Relaxed point defects in Ag2Ga2SeS3 (C2)

Each is one defect in a periodic cell, named by the atoms that it adds and removes. Nearby atoms may have rearranged, and its site needn't be the most stable one. Unless it was free, the lattice is the bulk crystal's, which may come from another functional.

Ag in place of one Ga atom (Ag13Ga11S18Se6, atomic moments summing to 1.5 μB), relaxed in r2SCAN:
48
Lattice="3.2289 -8.6473 5.1321 3.2289 8.6473 5.1321 -5.5389 0 10.3587" pbc="T T T"
S 1.051 -1.499 3.627
S 1.047 4.387 3.835
Ag -0.85 0.025 4.48
Se 3.14 -4.542 5.073
Se 3.181 1.191 5.101
Ag 1.231 -2.865 5.733
Ag 1.278 2.918 5.846
S -0.572 1.343 6.667
Ga 3.687 -0.101 7.061
Ga 3.685 5.706 7.077
Ag 3.837 -5.887 7.21
S 1.725 -7.116 7.748
S 1.842 -1.327 7.685
S 1.86 4.48 7.755
Ga 0.019 -0.11 8.348
Ga -0.037 -5.903 8.388
Ga -0.003 5.665 8.375
S 4.304 1.328 8.742
S -1.683 -1.567 8.829
S -1.713 4.213 8.846
Ag -3.508 -0.018 9.613
Ag 2.4 -2.792 9.672
Ag 2.538 2.915 9.651
Se 0.467 -4.545 10.319
Se 0.556 1.198 10.304
Se 0.45 6.99 10.33
Ag -1.508 -2.906 11.01
Ag 4.452 0.025 10.97
Ag -1.407 2.842 10.993
S -3.178 1.23 11.724
S 2.642 -1.524 11.836
S 2.631 4.223 11.824
Ga 0.926 -5.866 12.267
Ga 0.916 -0.096 12.304
Ga 0.914 5.655 12.278
S -0.929 -7.064 12.877
S -0.873 -1.373 12.921
S -0.966 4.497 12.884
Ga -2.779 -5.823 13.48
Ga -2.71 -0.118 13.461
Ga -2.794 5.725 13.586
S 1.422 1.356 14
Ag -0.428 -2.985 14.807
Ag -0.448 2.899 14.76
Se -2.282 7.077 15.508
Ag 1.678 -0.015 16.131
S -0.153 -1.562 16.949
S -0.178 4.239 16.907

Ag in place of one Ga atom (Ag13Ga11S18Se6, charge +2, atomic moments summing to 1.5 μB), loosely relaxed in r2SCAN:
48
Lattice="3.2289 -8.6473 5.1321 3.2289 8.6473 5.1321 -5.5389 0 10.3587" pbc="T T T"
S -0.096 1.186 2.25
S 1.122 -1.785 3.773
S 1.09 4.374 4.041
Ag -0.591 -0.067 4.43
Ag 1.271 -3.077 6.009
Ag 1.284 2.767 5.975
S -0.668 1.317 6.59
Ga 3.662 -0.08 7.116
Ga 3.72 5.583 7.077
Ag 3.197 -5.028 7.198
S 1.781 -1.263 7.706
S 1.851 4.473 7.755
Ga -0.085 -0.094 8.304
Ga 0.028 5.742 8.29
Ga -0.772 -5.512 8.614
S -1.75 -1.578 8.808
S 4.269 1.35 8.821
Ag 2.321 2.772 9.578
Ag 2.6 -2.575 9.68
Ag -3.402 0.089 9.726
Se 0.599 -4.52 10.216
Se 0.495 7.091 10.24
Se 0.262 1.255 10.292
Ag -1.474 -3.001 10.936
Ag 4.703 -0.036 10.936
Ag -1.565 3.052 10.888
S 2.719 -1.333 11.816
S 2.459 4.185 11.778
S -3.644 1.105 12.021
Ga 0.884 -5.842 12.221
Ga 0.85 -0.057 12.207
Ga 0.802 5.752 12.189
S -0.914 -1.374 12.809
S -1.009 4.476 12.844
S -0.916 -7.047 12.936
Ga -2.835 -5.86 13.412
Ga -2.734 -0.304 13.645
Ga -2.813 5.682 13.639
S 1.524 -4.339 13.842
S 1.511 1.168 14.065
Ag -0.294 2.814 14.62
Ag -0.213 -2.755 14.814
Se -2.32 -4.341 15.165
Se -2.29 1.186 15.471
Se -2.105 7.012 15.524
Ag 1.701 -0.12 16.335
S -0.172 4.139 16.797
S -0.201 -1.578 17.043

Ag in place of one Ga atom (Ag13Ga11S18Se6, charge +1, atomic moments summing to 2.3 μB), relaxed in r2SCAN:
48
Lattice="3.2289 -8.6473 5.1321 3.2289 8.6473 5.1321 -5.5389 0 10.3587" pbc="T T T"
S 1.043 -1.483 3.638
S 1.099 4.332 3.793
Ag -0.86 0.02 4.483
Se 3.166 -4.509 5.076
Se 3.193 1.192 5.134
Ag 1.26 -2.843 5.745
Ag 1.281 2.935 5.856
S -0.571 1.348 6.653
Ga 3.695 -0.1 7.094
Ga 3.701 5.711 7.086
Ag 3.731 -5.933 7.175
S 1.684 -7.148 7.744
S 1.852 -1.334 7.714
S 1.868 4.484 7.752
Ga 0.008 -0.113 8.33
Ga -0.077 -5.887 8.352
Ga 0 5.665 8.369
S -1.716 -1.543 8.828
S 4.301 1.341 8.775
S -1.719 4.213 8.841
Ag 2.456 -2.864 9.643
Ag -3.523 0.028 9.678
Ag 2.505 2.908 9.653
Se 0.476 -4.554 10.294
Se 0.531 1.199 10.29
Se 0.429 7.001 10.321
Ag -1.482 -2.907 10.97
Ag 4.433 -0.009 10.966
Ag -1.392 2.848 10.976
S 2.627 -1.55 11.805
S -3.151 1.273 11.782
S 2.642 4.251 11.803
Ga 0.916 -5.873 12.264
Ga 0.904 -0.108 12.288
Ga 0.911 5.667 12.266
S -0.933 -7.071 12.889
S -0.885 -1.383 12.91
S -0.942 4.475 12.889
Ga -2.78 -5.824 13.493
Ga -2.7 -0.12 13.504
Ga -2.757 5.717 13.574
S 1.405 1.355 13.979
Ag -0.395 -2.952 14.826
Ag -0.45 2.896 14.795
Se -2.279 7.068 15.508
Ag 1.665 0.006 16.111
S -0.15 4.25 16.917
S -0.139 -1.553 16.961
